Relaxed structures: amorphous Ga52Si28Ge20 oxide

A learned potential made each cell by melting and quenching, and DFT then relaxed it at 0 K.

A cell of the glass, with its volume free (Ga18Ge7O61Si10), relaxed in r2SCAN+rVV10:
96
Lattice="10.8602 0 0 0 10.8602 0 0 0 10.8602" pbc="T T T"
O 8.816 1.816 0.346
O 3.522 4.325 0.259
Ge 8.388 6.109 0.465
O 0.205 3.589 0.777
Ga 9.219 0.072 0.922
Ga 0.491 5.46 0.982
Ga 7.161 2.164 1.31
Ga 4.057 8.327 1.324
O 6.988 5.808 1.418
O 5.177 2.022 1.471
O 9.844 6.449 1.462
Si 3.5 5.151 1.733
O 4.439 6.452 1.664
O 5.82 8.568 1.814
O 10.839 0.831 1.904
O 2.59 2.025 1.903
O 1.973 5.536 1.965
O 7.665 0.391 2.083
Ga 0.861 2.489 2.16
O 9.832 9.512 2.224
Ge 6.244 7.026 2.505
O 2.753 8.768 2.469
Si 3.993 2.4 2.572
O 4.15 4.045 2.711
O 7.975 2.697 3.034
Ga 9.775 7.766 3
O 7.952 7.533 3.233
Si 10.614 10.635 3.151
Si 8.08 1.093 3.497
O 0.608 7.504 3.499
O 0.327 3.306 3.665
Si 1.792 8.596 3.727
O 1.019 10.083 3.92
O 9.478 0.536 4.084
O 4.183 1.869 4.104
O 5.604 6.58 4.083
O 6.913 1.227 4.621
Ga 7.444 3.34 4.8
O 6.234 9.441 4.758
Ga 7.627 8.273 4.909
O 2.533 4.017 4.978
O 7.849 5.11 4.976
Si 1.032 3.303 5.136
O 5.647 3.869 5.128
O 2.584 8.333 5.122
O 9.371 8.79 5.111
Ge 4.011 3.172 5.322
O 1.321 1.748 5.546
Ge 6.246 5.728 5.504
Ge 6.452 10.792 5.765
O 8.565 2.779 6.156
O 0.198 4.109 6.236
O 7.109 7.201 6.315
O 4.932 5.699 6.692
Si 2.164 8.403 6.693
O 0.928 9.536 6.738
Ga 9.716 9.632 6.695
Ga 1.099 0.538 6.849
O 5.173 0.551 6.771
O 7.876 10.717 6.79
O 3.888 2.818 7.028
Ga 9.44 4.308 7.024
O 1.489 7.067 7.233
O 10.196 0.435 7.461
Ga 8.672 1.49 7.493
O 3.497 8.834 7.558
O 7.591 4.934 7.697
O 9.809 6.028 7.789
Ga 8.104 6.776 7.823
O 2.453 0.701 8.031
O 8.872 8.572 8.036
Si 3.102 2.125 8.254
Si 4.872 5.801 8.299
Ge 5.658 0.73 8.461
O 7.045 1.82 8.533
O 9.359 2.993 8.598
Ga 0.406 6.805 8.621
O 3.36 6.013 8.774
O 5.624 7.215 8.769
O 2.108 3.106 9.024
Ge 4.503 8.623 8.986
Ga 7.268 3.776 9.087
O 5.415 4.449 9.081
O 5.659 10.004 9.152
O 4.415 1.787 9.324
Ga 2.427 4.762 9.61
Si 9.267 8.623 9.641
O 10.79 8.166 9.77
O 0.868 5.615 10.018
O 8.227 7.375 10.088
O 8.898 10.02 10.291
Ga 9.779 3.152 10.395
O 8.736 4.72 10.353
O 3.594 8.586 10.448
Ga 4.881 3.176 10.603
O 6.681 3.272 10.812

A cell of the glass, with its volume free (Ga20Ge7O64Si10), relaxed in r2SCAN+rVV10:
101
Lattice="10.995 0 0 0 10.995 0 0 0 10.995" pbc="T T T"
Ga 9.119 6.245 0.084
Ga 7.212 9.339 0.333
O 6.926 0.239 0.355
O 4.898 2.593 0.35
O 2.051 1.716 0.494
O 8.994 2.446 0.544
O 0.007 10.942 0.635
Ge 10.723 9.176 0.734
O 8.942 9.625 1.028
Ga 10.445 3.687 1.124
O 0.865 4.928 1.131
Ga 3.67 6.166 1.128
O 5.177 7.246 1.106
O 10.33 7.368 1.113
O 3.422 9.988 1.224
Ga 9.694 0.917 1.412
O 6.772 4.077 1.522
O 9.21 5.036 1.648
Ge 5.216 3.39 1.931
O 4.055 4.636 2.029
O 1.06 8.866 1.965
Ga 0.732 6.584 2.134
Ge 1.622 1.807 2.158
O 10.905 2.291 2.246
O 6.724 8.994 2.211
Si 7.784 4.934 2.435
Si 2.285 9.885 2.353
O 2.601 6.878 2.499
Si 6.045 7.506 2.471
O 7.248 6.431 2.626
O 1.632 0.251 2.91
O 5.512 1.986 2.896
Ga 8.386 9.575 2.904
O 8.858 0.41 2.981
O 2.679 2.766 3.102
O 0.303 5.629 3.616
O 9.371 8.251 3.67
O 7.971 4.147 3.813
O 5.138 7.45 3.759
O 2.945 9.414 3.833
Ga 3.389 7.556 4.126
Ga 5.661 1.572 4.643
Ga 9.004 0.619 4.862
Ga 2.765 2.83 4.898
Si 1.037 5.591 5.018
O 8.149 9.991 5.028
O 7.527 1.874 5.113
O 1.899 7.04 5.219
Si 8.996 8.556 5.227
O 4.995 0.014 5.259
O 4.635 3.086 5.311
Si 7.966 3.478 5.26
O 1.959 4.348 5.442
Ge 3.411 10.29 5.455
O 10.535 1.03 5.622
O 2.566 1.144 5.668
O 4.78 5.771 5.831
O 9.436 3.593 5.862
O 7.97 7.502 5.872
O 3.99 8.562 5.955
O 10.869 5.85 6.133
O 10.333 8.856 6.075
O 6.83 4.127 6.182
Si 5.233 4.303 6.261
Ga 1.005 8.293 6.301
O 1.861 9.951 6.404
Ga 0.983 0.672 6.6
Si 10.034 4.698 6.91
Ga 4.867 7.272 6.901
Ga 8.052 6.963 7.59
O 8.809 5.325 7.684
O 0.177 3.938 7.783
O 4.776 3.942 7.787
O 0.981 7.569 8.034
O 3.534 6.509 8.133
O 6.259 7.122 8.161
O 0.936 1.451 8.287
O 9.22 8.007 8.567
O 9.371 2.295 8.776
Si 10.96 2.65 8.762
Ge 4.078 5.017 8.951
Si 10.676 7.651 9.069
O 3.125 9.312 9.139
Ga 2.475 7.693 9.205
O 6.818 2.413 9.458
O 2.804 3.953 9.638
O 4.391 0.756 9.816
O 10.702 6.155 9.776
Ge 8.354 3.107 9.975
Ga 6.016 7.139 10.118
O 0.285 8.77 10.081
O 0.232 3.361 10.239
O 8.278 4.804 10.185
Ga 1.187 5.018 10.318
O 5.056 5.547 10.276
O 5.699 9.042 10.253
Ga 3.279 2.271 10.383
Ge 5.953 1.358 10.519
Ga 4.068 9.948 10.508
O 2.451 6.468 10.623
O 7.691 7.448 10.841

A cell of the glass, with its volume free (Ga18Ge8O63Si10), relaxed in r2SCAN+rVV10:
99
Lattice="10.9507 0 0 0 10.9507 0 0 0 10.9507" pbc="T T T"
Ga 7.888 8.207 0
O 1.215 9.006 0.074
O 3.488 4.11 0.214
Si 1.338 10.619 0.17
O 4.233 9.112 0.294
Ga 10.24 4.049 0.497
O 8.064 6.365 0.561
O 0.791 2.952 0.708
Si 4.423 2.912 0.935
Si 1.436 7.741 1.044
O 4.87 6.393 1.307
O 5.82 3.449 1.496
Ga 5.146 8.149 1.546
O 6.957 8.61 1.646
O 1.585 0.108 1.695
O 0.041 7.395 1.749
O 9.592 4.489 2.112
Ga 0.846 1.669 2.196
O 3.475 2.401 2.173
Ge 8.39 5.749 2.188
O 2.526 7.827 2.226
O 10.113 1.191 2.712
Si 6.287 3.674 3.046
O 7.053 5.083 3.097
O 4.639 8.898 3.189
Ga 7.864 8.872 3.213
O 8.781 7.133 3.261
O 7.228 2.393 3.429
Ga 10.508 7.847 3.431
O 9.578 9.572 3.503
O 6.784 10.651 3.694
O 1.525 2.294 3.848
Ge 3.16 8.041 3.83
Ge 3.365 2.971 3.862
Si 9.988 0.203 3.975
O 5.009 3.645 4.046
O 2.517 4.477 4.345
Si 7.28 1.124 4.407
O 4.048 6.724 4.539
Ga 5.594 9.532 4.588
O 0.635 7.295 4.73
O 8.761 0.761 4.902
O 6.97 8.289 4.862
O 2.629 9.288 4.885
O 0.328 10.941 4.873
Ga 0.822 3.91 4.994
O 10.031 4.343 5.042
O 3.597 1.557 5.16
Ga 1.648 0.991 5.546
O 6.266 1.411 5.66
Ga 3.325 5.663 5.816
O 7.766 5.552 5.895
O 4.804 10.267 6.037
Si 4.807 0.976 6.169
Ge 7.45 7.222 6.226
O 1.253 2.663 6.396
Ge 9.141 4.589 6.532
O 1.345 5.179 6.487
Ga 0.95 7.01 6.465
Ga 3.144 9.18 6.701
O 8.936 8.042 6.781
O 3.753 4.258 6.931
O 2.736 7.349 6.854
O 2.117 10.806 6.967
O 8.79 2.984 7.189
O 6.022 7.339 7.255
Ge 2.178 3.761 7.531
O 4.492 1.268 7.732
O 9.781 5.44 7.916
O 0.294 7.577 8.153
Si 9.693 8.267 8.211
Ga 2.844 0.508 8.507
O 3.786 9.539 8.465
O 9.906 9.818 8.532
O 2.333 2.362 8.729
Ge 8.305 2.633 8.841
Si 5.94 6.676 8.784
O 6.603 2.821 8.901
O 7.064 5.578 8.955
O 1.66 4.635 9.063
O 4.432 6.275 9.174
O 8.724 1.025 9.301
Ga 5.61 1.432 9.338
Ga 0.813 6.225 9.425
O 8.921 7.563 9.427
O 6.144 10.678 9.541
Ga 8.776 5.624 9.613
Ge 5 9.402 9.734
O 6.265 8.033 9.763
Si 9.527 10.706 9.873
O 8.958 3.695 10.111
O 2.516 0.253 10.227
Ga 2.061 3.223 10.322
O 10.903 0.309 10.529
O 10.481 5.657 10.547
O 4.53 1.827 10.743
Ga 3.845 5.974 10.871
O 2.025 6.634 10.883
O 8.737 9.818 10.947

A cell of the glass, with its volume free (Ga20Ge7O66Si11), relaxed in r2SCAN+rVV10:
104
Lattice="10.9417 0 0 0 10.9417 0 0 0 10.9417" pbc="T T T"
O 10.288 1.453 0.28
Si 5.521 8.146 0.518
Ge 6.18 3.529 0.561
O 2.852 5.11 0.607
O 1.871 2.373 0.681
O 7.496 2.362 0.719
O 4.504 9.37 0.945
Si 5.14 10.857 0.996
O 10.589 3.967 1.078
O 9.102 9.812 1.088
Ga 3.357 3.431 1.164
Ga 10.67 10.676 1.198
Si 9.911 5.371 1.349
O 6.679 10.752 1.509
O 0.02 6.543 1.76
O 5.958 7.446 1.907
O 4.352 0.87 1.977
Ga 0.653 2.793 2.134
O 5.203 3.556 2.059
Si 8.045 10.275 2.217
O 0.707 9.067 2.289
O 8.662 5.325 2.401
O 0.689 0.711 2.534
O 2.412 3.417 2.872
Si 0.251 7.607 2.951
O 8.784 0.468 3.089
O 7.624 9.024 3.205
Si 6.162 7.974 3.409
Ge 1.366 10.295 3.488
O 10.672 3.375 3.663
Ga 4.594 0.184 3.755
Ga 5.637 2.878 3.782
O 9.876 7.643 3.834
O 3.012 10.143 3.845
Si 8.046 5.458 3.886
O 1.504 7.102 3.877
O 5.424 9.37 4.023
O 6.774 4.426 4.097
O 7.308 6.923 4.128
O 6.364 1.22 4.166
O 4.881 7.081 4.285
O 3.982 1.833 4.399
Si 2.981 3.098 4.363
O 4.2 4.159 4.684
Ga 8.211 0.828 4.797
Ga 8.639 8.497 4.808
O 0.46 9.711 4.863
O 9.077 5.338 5.13
Ga 5.381 5.49 5.076
Si 0.026 2.906 5.156
O 1.697 2.751 5.297
O 10.169 1.478 5.373
Ga 4.537 8.571 5.519
Ge 1.527 7.142 5.61
O 8.722 10.097 5.647
O 2.702 8.39 6.101
O 2.299 5.664 6.15
Ga 10.872 10.858 6.164
O 4.463 10.397 6.279
O 10.701 3.834 6.445
O 10.891 7.009 6.392
O 7.608 1.256 6.534
Si 9.483 6.181 6.474
O 8.307 7.382 6.489
O 1.732 0.463 6.605
O 6.298 5.507 6.614
O 5.724 8.048 6.792
Ga 5.904 0.487 6.958
Ga 2.828 10.039 7.106
Si 6.76 6.936 7.242
Ga 1.956 1.981 7.613
Ga 8.529 10.898 7.61
O 2.944 3.485 7.708
O 5.132 1.858 7.777
Ge 2.298 5.061 7.803
O 10.28 10.632 7.845
O 9.312 5.447 7.928
O 6.861 10.118 7.985
Ga 10.35 3.797 8.249
O 0.413 2.276 8.674
O 3.335 6.102 8.701
O 2.631 9.285 8.729
O 0.782 5.108 8.824
O 7.139 6.744 8.774
O 10.712 8.241 9.149
O 2.688 1.146 9.173
Ga 4.409 1.731 9.378
O 8.89 3.461 9.43
O 8.206 0.658 9.55
Ga 8.037 5.382 9.564
Ge 1.241 9.022 9.694
Ga 0.052 6.559 9.774
Ga 6.877 10.293 9.81
Ga 1.121 1.439 10.231
O 5.341 0.376 10.365
Ge 3.182 6.351 10.432
Ge 8.781 2.032 10.494
O 4.66 3.058 10.64
O 4.692 7.123 10.582
O 1.694 7.408 10.563
O 9.503 5.93 10.738
O 6.785 8.734 10.671
O 0.961 10.446 10.715
O 6.805 4.977 10.87

A cell of the glass, with its volume free (Ga18Ge7O61Si10), relaxed in r2SCAN+rVV10:
96
Lattice="10.8236 0 0 0 10.8236 0 0 0 10.8236" pbc="T T T"
O 0.988 5.486 0.049
Si 3.197 10.731 0.118
O 9.882 10.771 0.124
O 10.47 3.001 0.24
O 1.668 10.182 0.154
Ga 1.34 3.673 0.304
Ge 4.077 7.927 0.491
Si 9.068 3.601 0.631
O 7.272 9.541 0.647
O 10.688 7.788 0.856
O 4.096 9.6 0.888
O 3.304 1.235 1.037
O 9.101 5.229 1.031
O 5.712 4.101 1.104
Ge 0.398 10.58 1.26
O 4.021 6.724 1.76
O 2.198 3.457 1.881
O 8.572 2.811 1.998
O 7.213 6.97 2.079
O 0.899 1.201 2.159
Si 2.403 1.897 2.227
Ga 5.643 5.734 2.151
Ga 6.706 3.072 2.334
Ga 7.095 8.89 2.313
Si 0.245 7.867 2.406
O 0.24 9.497 2.635
Ge 8.416 5.854 2.87
O 1.549 7.163 3.027
O 5.415 8.764 2.982
O 5.912 1.657 3.066
O 7.028 4.703 3.144
O 9.825 7.159 3.237
O 8.126 9.927 3.426
O 3.24 1.684 3.606
O 4.57 5.341 3.623
Ga 3.112 6.489 3.573
Ga 9.746 2.942 3.662
O 9.577 4.774 3.775
Si 4.745 1.413 4.167
O 8.792 1.575 4.389
O 0.574 2.798 4.425
Si 5.038 9.076 4.496
Si 8.354 0.091 4.61
O 8.028 6.605 4.685
O 4.876 10.692 4.669
O 3.774 8.002 4.868
O 2.656 4.907 4.991
Ga 9.886 6.36 5.039
Ga 4.52 4.473 5.266
O 4.975 2.55 5.368
O 6.235 8.486 5.432
Ge 1.31 3.904 5.535
Si 6.911 7.042 5.76
O 5.879 5.78 5.86
O 0.195 5.201 6.025
O 8.215 10.435 6.083
O 10.034 7.505 6.463
O 1.846 7.728 6.571
Si 3.383 8.06 6.59
O 3.78 9.589 6.858
O 1.847 2.964 6.962
O 4.442 4.245 7.152
O 7.304 3.108 7.32
Ga 0.713 6.538 7.311
O 7.422 7.137 7.288
O 5.9 0.684 7.418
Ga 5.559 2.532 7.355
O 4.273 7.148 7.569
Ga 5.534 5.859 7.746
Ga 7.521 10.599 7.767
O 9.987 3.387 8.144
Ga 9.036 7.684 8.069
O 1.989 5.45 8.232
Ga 4.75 10.271 8.197
Ga 0.642 2.324 8.302
Ga 3.115 3.736 8.433
O 0.241 0.585 8.557
Ge 8.413 2.865 8.599
O 9.098 9.562 8.551
O 6.4 9.405 8.777
O 8.471 1.044 8.9
O 10.485 6.748 8.862
O 4.73 2.701 9.062
O 6.397 5.192 9.133
Si 9.786 0.023 9.321
O 3.684 0.096 9.452
O 1.884 2.854 9.559
Ge 2.321 6.045 9.85
O 8.311 7.362 9.879
Ga 5.379 4.1 10.128
O 3.609 4.866 10.092
O 2.742 7.689 10.184
Ge 6.954 8.421 10.193
O 7.979 3.333 10.269
O 5.555 7.413 10.541
Ga 9.987 6.514 10.632

A cell of the glass, with its volume free (Ga20Ge8O66Si10), relaxed in r2SCAN+rVV10:
104
Lattice="10.9633 0 0 0 10.9633 0 0 0 10.9633" pbc="T T T"
Si 10.523 6.685 0.065
O 1.879 3.13 0.193
O 6.977 9.554 0.199
O 9.358 2.882 0.346
O 3.614 5.361 0.298
Ga 8.751 9.098 0.374
Si 5.375 1.856 0.574
O 1.273 10.058 0.643
Ge 8.448 4.462 0.65
O 0.76 5.823 0.728
O 7.018 1.827 0.804
O 10.24 8.097 0.762
O 2.612 7.911 1.014
Si 0.124 0.162 1.187
O 4.856 0.436 1.24
O 4.556 3.079 1.177
O 9.431 10.778 1.204
Ge 4.24 7.451 1.295
Ge 5.936 10.063 1.449
O 0.41 1.687 1.702
O 7.196 5 1.702
Ga 8.23 1.069 1.958
Ga 1.991 2.623 2.035
Ge 4.068 4.642 2.016
Ga 1.517 8.784 2.166
O 4.986 8.868 2.343
O 9.719 5.289 2.413
O 8.104 8.094 2.386
O 2.23 4.455 2.487
O 4.66 6.261 2.483
Ga 0.58 5.661 2.715
O 7.153 10.56 2.748
Ga 8.127 6.172 2.801
O 0.465 10.361 2.802
O 0.48 7.538 3.118
O 8.853 2.178 3.165
O 2.935 1.727 3.307
Si 7.917 9.245 3.514
O 4.644 4.015 3.602
O 2.609 8.697 3.807
O 0.113 3.47 4.122
O 9.229 9.896 4.117
Ga 4.333 9.081 4.171
O 7.232 6.121 4.35
Si 10.719 10.478 4.271
Si 9.848 2.421 4.392
Ge 3.663 2.866 4.443
O 1.137 5.721 4.62
O 6.992 8.733 4.716
O 10.621 1.023 4.795
Ga 1.337 7.688 4.823
O 4.767 10.659 4.871
O 4.863 7.547 5.126
Si 6.523 7.232 5.221
Si 1.004 4.235 5.282
O 0.521 9.526 5.364
O 2.337 3.38 5.472
O 9.062 3.091 5.614
O 4.779 2.352 5.734
Ge 5.373 0.701 6.127
O 7.093 0.899 6.196
O 4.184 5.074 6.306
O 2.149 7.421 6.51
Ga 3.912 6.831 6.604
O 0.344 4.379 6.748
Ga 7.861 2.425 6.753
O 6.758 6.92 6.762
O 10.424 7.711 7.145
Ga 10.785 9.528 7.118
O 6.616 3.657 7.418
Ge 4.831 3.962 7.449
O 9.467 10.697 7.402
O 4.636 0.398 7.686
O 7.005 9.624 7.833
Ge 10.171 4.064 8.01
O 8.972 5.345 7.961
O 9.108 2.638 8.235
O 3.701 2.862 8.213
Ga 1.243 7.388 8.194
O 4.468 7.689 8.155
Ga 6.285 8.036 8.206
O 1.189 9.341 8.435
Ga 9.208 7.217 8.504
Si 8.313 10.3 8.493
Ga 7.161 5.143 8.673
Si 4.067 1.392 8.841
O 5.248 5.116 8.824
O 2.388 6.131 9.092
O 7.452 6.967 9.196
O 7.882 0.58 9.405
O 0.262 3.964 9.424
O 9.052 9.115 9.433
O 10.866 6.924 9.454
O 2.822 0.714 9.56
Ga 4.198 6.422 9.642
Ga 1.46 10.552 9.788
O 5.245 1.72 9.93
Ga 8.108 2.249 9.921
O 7.43 3.968 10.131
O 0.046 0.732 10.376
Ga 1.931 4.899 10.499
Ga 0.185 2.558 10.693
O 9.178 5.825 10.808
O 5.086 7.607 10.757
